Relaxed structures: P63/mmc MnAs(10-10) on Fm-3m YSe(100)

3 cells of MnAs(10-10) on 4 of YSe(100), with [0001] along [001]; the film is strained by +2.5% and +1.0% in the plane and −1.9% along its normal. The learned potential PET-MAD placed the film on the substrate, for up to three pairs of terminations. DFT then relaxed up to 6 Å on each side of the interface, with the rest of the substrate held and the rest of the film rigid, and the same atoms of each slab alone.

The interface (24 As, 24 Mn, 20 Se and 20 Y atoms), relaxed in r2SCAN+rVV10:
88
Lattice="4.0599 4.0599 0 -8.1197 8.1197 0 0 0 40.32" pbc="T T F"
Se -2.03 6.088 7.06
Se 2.03 6.088 7.06
Se -6.09 10.147 7.06
Se -2.03 10.147 7.06
Y 0 4.057 7.457
Y -4.06 8.117 7.457
Y 0 8.117 7.457
Y -4.06 12.177 7.457
Y -2.03 6.083 10.034
Y 2.03 6.083 10.034
Y -6.09 10.143 10.034
Y -2.03 10.143 10.034
Se -0.001 4.055 10.18
Se -4.061 8.115 10.18
Se -0.001 8.115 10.18
Se -4.061 12.175 10.18
Y 0 0 12.971
Se -2.03 2.03 12.971
Se 2.03 2.03 12.971
Y -4.06 4.06 12.971
Y 0 4.06 12.971
Se -6.09 6.09 12.971
Se -2.03 6.09 12.971
Y -4.06 8.12 12.971
Y 2.034 6.069 15.845
Y 2.025 2.026 15.908
Se -0.01 4.052 15.886
Y -6.063 6.095 15.869
Y -2.05 6.062 15.901
Se -4.035 8.133 15.858
Se -4.054 12.164 15.883
Se -0.011 8.083 15.96
Se -1.952 2.032 18.645
Se -5.878 6.25 18.596
Se 1.93 2.096 18.724
Se -2.047 5.868 18.783
Y -4.011 12.113 18.863
Y -0.154 7.945 19.339
Y 0.119 4.084 19.792
Y -3.984 7.207 20.616
As 3.474 3.796 21.593
As 0.698 6.387 21.635
As -1.838 9.036 21.574
Mn -0.88 2.099 22.616
Mn -3.586 4.692 22.725
Mn -6.354 7.503 22.701
Mn -4.325 9.564 22.712
Mn 1.176 4.084 22.769
Mn -1.541 6.773 22.801
As -3.939 7.128 23.632
As 1.446 1.729 23.68
As -1.21 4.416 23.68
As 2.194 5.127 24.848
As -3.252 10.517 24.844
As -0.521 7.806 24.881
Mn 2.497 2.74 25.836
Mn -0.192 5.423 25.839
Mn -4.935 6.122 25.821
Mn -2.912 8.14 25.813
Mn 0.485 0.709 25.853
Mn -2.215 3.412 25.858
As 0.142 3.07 26.906
As -2.565 5.776 26.906
As -5.272 8.483 26.906
As 3.525 3.746 27.965
As 0.818 6.453 27.965
As -1.888 9.159 27.965
Mn -0.873 2.055 29.023
Mn 1.157 4.085 29.023
Mn -3.58 4.761 29.023
Mn -1.55 6.791 29.023
Mn -6.287 7.468 29.023
Mn -4.257 9.498 29.023
As 1.495 1.716 30.081
As -1.212 4.423 30.081
As -3.918 7.13 30.081
As 2.171 5.1 31.139
As -0.535 7.806 31.139
As -3.242 10.513 31.139
Mn 0.48 0.701 32.197
Mn 2.51 2.731 32.197
Mn -2.227 3.408 32.197
Mn -0.197 5.438 32.197
Mn -4.933 6.114 32.197
Mn -2.903 8.144 32.197
As 0.142 3.07 33.255
As -2.565 5.776 33.255
As -5.272 8.483 33.255

The strained slab of P63/mmc MnAs(10-10) alone (24 As and 24 Mn atoms), relaxed in r2SCAN+rVV10:
48
Lattice="4.0599 4.0599 0 -8.1197 8.1197 0 0 0 25.6" pbc="T T F"
As 3.535 3.732 6.995
As 0.828 6.439 6.995
As -1.879 9.145 6.995
Mn -0.911 1.993 8.066
Mn 1.214 4.118 8.066
Mn -3.617 4.7 8.066
Mn -1.493 6.824 8.066
Mn -6.324 7.406 8.066
Mn -4.2 9.531 8.066
As 1.505 1.702 8.963
As -1.202 4.409 8.963
As -3.909 7.115 8.963
As 2.181 5.086 10.235
As -0.525 7.792 10.235
As -3.232 10.499 10.235
Mn 0.499 0.697 11.197
Mn 2.51 2.708 11.197
Mn -2.207 3.404 11.197
Mn -0.197 5.414 11.197
Mn -4.914 6.11 11.197
Mn -2.903 8.121 11.197
As 0.151 3.056 12.271
As -2.555 5.762 12.271
As -5.262 8.469 12.271
As 3.534 3.732 13.329
As 0.828 6.439 13.329
As -1.879 9.146 13.329
Mn -0.864 2.041 14.387
Mn 1.166 4.071 14.387
Mn -3.57 4.747 14.387
Mn -1.54 6.777 14.387
Mn -6.277 7.454 14.387
Mn -4.247 9.484 14.387
As 1.504 1.702 15.445
As -1.202 4.409 15.445
As -3.909 7.116 15.445
As 2.181 5.086 16.503
As -0.525 7.792 16.503
As -3.232 10.499 16.503
Mn 0.489 0.687 17.562
Mn 2.519 2.717 17.562
Mn -2.217 3.394 17.562
Mn -0.187 5.424 17.562
Mn -4.924 6.101 17.562
Mn -2.894 8.13 17.562
As 0.151 3.056 18.62
As -2.555 5.762 18.62
As -5.262 8.469 18.62
